Relaxed structures: Pm-3m HoTl(110) on I4/mcm TlSe(211)

7 cells of HoTl(110) on 2 of TlSe(211), with [1-1-1] along [1-1-1]; the film is strained by +3.5% and −0.3% in the plane and −1.4% along its normal. The learned potential PET-MAD placed the film on the substrate, for up to three pairs of terminations. DFT then relaxed up to 6 Å on each side of the interface, with the rest of the substrate held and the rest of the film rigid, and the same atoms of each slab alone.

The interface (35 Ho, 56 Se and 91 Tl atoms), relaxed in r2SCAN+rVV10:
182
Lattice="6.6879 0 0 -2.2631 21.2555 0 0 0 48" pbc="T T F"
Tl 5.566 10.328 6.87
Tl 4.435 20.956 6.87
Se 3.209 4.632 7.043
Se 2.078 15.26 7.043
Se 3.068 0.027 7.52
Tl 5.74 5.284 7.451
Se 0.251 7.496 7.486
Se 1.936 10.654 7.52
Tl 4.608 15.912 7.451
Se -0.881 18.124 7.486
Se -0.044 2.86 8.15
Se -1.176 13.488 8.15
Tl 3.986 2.419 8.28
Tl 2.855 13.046 8.28
Tl 3.303 7.878 8.427
Tl 2.172 18.505 8.427
Tl 1.727 5.234 9.991
Tl 0.595 15.862 9.991
Tl 2.206 0.005 10.086
Tl 1.074 10.633 10.086
Se 5.099 10.248 10.226
Se 3.968 20.875 10.226
Se 4.986 5.724 10.689
Se 3.855 16.352 10.689
Se 3.159 2.351 10.886
Se 2.028 12.979 10.886
Se 1.89 8.426 11.384
Se 0.758 19.053 11.384
Tl -0.206 2.763 11.598
Tl -0.771 8.076 11.598
Tl -1.337 13.39 11.598
Tl -1.903 18.704 11.598
Tl 4.63 0.234 13.2
Tl 4.064 5.548 13.2
Tl 3.499 10.862 13.2
Tl 2.933 16.176 13.2
Se 1.4 5.193 13.425
Se 0.268 15.821 13.425
Se 1.286 0.662 13.875
Se 0.155 11.29 13.875
Se 4.991 7.906 14.126
Se 3.859 18.534 14.126
Se 4.877 3.375 14.576
Se 3.745 14.003 14.576
Tl 2.212 3.02 14.801
Tl 1.647 8.334 14.801
Tl 1.081 13.648 14.801
Tl 0.515 18.962 14.801
Tl 0.36 0.492 16.402
Tl -0.206 5.806 16.402
Tl -0.771 11.12 16.402
Tl -1.337 16.433 16.402
Se 4.384 0.137 16.627
Se 3.252 10.764 16.627
Se 3.138 6.233 17.078
Se 2.007 16.861 17.078
Se 1.286 2.85 17.329
Se 0.155 13.478 17.329
Se 0.041 8.947 17.779
Se -1.091 19.574 17.779
Tl 4.63 3.277 18.004
Tl 4.065 8.591 18.004
Tl 3.499 13.905 18.004
Tl 2.933 19.219 18.004
Tl 2.778 0.749 19.605
Tl 2.212 6.063 19.605
Tl 1.647 11.377 19.605
Tl 1.081 16.691 19.605
Se -0.452 5.708 19.83
Se -1.584 16.336 19.83
Se 6.122 1.177 20.28
Se 4.991 11.805 20.28
Se 3.138 8.421 20.532
Se 2.007 19.049 20.532
Se 3.025 3.89 20.982
Se 1.893 14.518 20.982
Tl 0.36 3.535 21.207
Tl -0.206 8.849 21.207
Tl -0.771 14.163 21.207
Tl -1.337 19.477 21.207
Tl 3.138 17.216 22.649
Tl 4.541 6.497 22.664
Se 2.528 0.526 22.848
Tl 5.147 0.798 22.777
Se 1.408 11.28 22.83
Tl 4.029 11.426 22.759
Se 6.069 3.32 23.723
Se 4.982 13.885 23.765
Tl 2.925 3.565 24.108
Tl 1.677 14.177 24.119
Se 5.042 9.387 24.183
Se 0.464 17.1 24.232
Se 3.942 20.101 24.29
Se 2.181 6.483 24.695
Tl 0.817 19.758 25.185
Tl 1.055 1.294 25.411
Tl 2.271 9.319 25.364
Tl -0.162 11.59 25.447
Tl 4.523 16.82 25.521
Tl -0.484 6.256 25.766
Tl 3.389 12.197 26.814
Se 3.959 2.968 27.127
Tl 5.171 0.059 27.225
Tl 1.001 15.86 27.214
Tl 3.224 5.954 27.25
Se 0.523 4.141 27.859
Se 1.153 8.111 28.275
Se 4.563 9.656 28.296
Se 4.124 14.879 28.346
Se -0.728 20.656 28.321
Se 2.51 18.394 28.398
Se 0.654 12.461 28.523
Ho 2.035 2.085 28.771
Ho 5.022 4.15 29.426
Ho 0.229 10.066 29.847
Ho 3.285 7.709 29.994
Ho 0.987 19.735 30.236
Ho -1.082 13.652 30.279
Ho 3.377 16.68 30.283
Tl 2.001 4.735 30.536
Tl -0.432 6.863 30.454
Tl 4.568 1.319 30.611
Tl 2.207 13.487 30.645
Tl -0.026 16.689 30.611
Tl 4.371 20.052 30.603
Tl 3.878 10.776 30.678
Tl -0.099 3.035 32.696
Tl 1.98 9.145 32.8
Ho 3.229 2.997 32.897
Tl 0.098 11.99 32.916
Tl 2.149 0.058 32.961
Tl 4.33 5.952 32.982
Ho 5.408 9.003 33.021
Ho 1.146 15.093 33.037
Tl 4.575 15.234 33.016
Tl 2.055 18.167 32.978
Ho -1.257 18.299 33.008
Ho 1.058 6.101 33.098
Ho 3.446 12.239 33.142
Ho 3.238 21.193 33.159
Ho 1.07 1.503 35.625
Tl 4.414 1.503 35.625
Tl 2.18 4.539 35.625
Ho 5.524 4.539 35.625
Tl -0.054 7.576 35.625
Ho 3.29 7.576 35.625
Ho 1.056 10.612 35.625
Tl 4.4 10.612 35.625
Ho -1.178 13.649 35.625
Tl 2.166 13.649 35.625
Tl -0.069 16.685 35.625
Ho 3.275 16.685 35.625
Ho 1.041 19.722 35.625
Tl 4.385 19.722 35.625
Tl -0.042 3.027 38.251
Ho 3.297 3.023 38.258
Ho 1.063 6.06 38.258
Tl 4.412 6.064 38.251
Tl 2.178 9.1 38.251
Ho 5.517 9.097 38.258
Tl -0.056 12.137 38.251
Ho 3.282 12.133 38.258
Ho 1.048 15.17 38.258
Tl 4.398 15.173 38.251
Ho -1.186 18.206 38.258
Tl 2.164 18.21 38.251
Tl -0.07 21.246 38.251
Ho 3.268 21.243 38.258
Ho 1.07 1.501 40.896
Ho 5.524 4.538 40.896
Ho 3.29 7.574 40.896
Ho 1.056 10.611 40.896
Ho -1.178 13.647 40.896
Ho 3.275 16.684 40.896
Ho 1.041 19.72 40.896
Tl 4.415 1.499 41.021
Tl 2.18 4.536 41.021
Tl -0.054 7.572 41.021
Tl 4.4 10.609 41.021
Tl 2.166 13.645 41.021
Tl -0.068 16.682 41.021
Tl 4.386 19.718 41.021

The strained slab of Pm-3m HoTl(110) alone (35 Ho and 35 Tl atoms), relaxed in r2SCAN+rVV10:
70
Lattice="6.6879 0 0 -2.2631 21.2555 0 0 0 24" pbc="T T F"
Tl 2.455 4.715 6.643
Tl 0.242 7.725 6.638
Tl 4.661 10.798 6.636
Tl 2.452 13.798 6.638
Tl 0.186 16.863 6.641
Tl -2.035 19.887 6.648
Tl 4.687 1.669 6.653
Ho 1.258 1.67 6.773
Ho 5.709 4.701 6.77
Ho 3.502 7.749 6.771
Ho 1.225 10.759 6.773
Ho -0.97 13.815 6.769
Ho 3.444 16.829 6.77
Ho 1.227 19.879 6.782
Tl -0.052 3.021 9.374
Ho 3.312 3.004 9.415
Ho 1.083 6.042 9.412
Tl 4.409 6.052 9.37
Tl 2.171 9.089 9.367
Ho 5.533 9.075 9.419
Tl -0.06 12.124 9.371
Ho 3.303 12.111 9.414
Ho 1.062 15.148 9.417
Tl 4.388 15.161 9.367
Ho -1.159 18.183 9.409
Tl 2.17 18.195 9.379
Tl -0.088 21.237 9.376
Ho 3.279 21.228 9.411
Ho 1.066 1.493 12.007
Tl 4.41 1.493 12.007
Tl 2.176 4.529 12.007
Ho 5.52 4.529 12.007
Tl -0.058 7.566 12.007
Ho 3.286 7.566 12.007
Ho 1.051 10.602 12.007
Tl 4.395 10.602 12.007
Ho -1.183 13.639 12.007
Tl 2.161 13.639 12.007
Tl -0.073 16.675 12.007
Ho 3.271 16.675 12.007
Ho 1.037 19.712 12.007
Tl 4.381 19.712 12.007
Tl -0.046 3.017 14.634
Ho 3.293 3.013 14.64
Ho 1.058 6.05 14.64
Tl 4.408 6.054 14.634
Tl 2.174 9.09 14.634
Ho 5.512 9.086 14.64
Tl -0.06 12.127 14.634
Ho 3.278 12.123 14.64
Ho 1.044 15.159 14.64
Tl 4.393 15.163 14.634
Ho -1.19 18.196 14.64
Tl 2.159 18.2 14.634
Tl -0.075 21.236 14.634
Ho 3.264 21.233 14.64
Ho 1.066 1.491 17.279
Ho 5.52 4.527 17.279
Ho 3.286 7.564 17.279
Ho 1.051 10.601 17.279
Ho -1.183 13.637 17.279
Ho 3.271 16.674 17.279
Ho 1.037 19.71 17.279
Tl 4.41 1.489 17.403
Tl 2.176 4.526 17.403
Tl -0.058 7.562 17.403
Tl 4.396 10.599 17.403
Tl 2.162 13.635 17.403
Tl -0.073 16.672 17.403
Tl 4.381 19.708 17.403
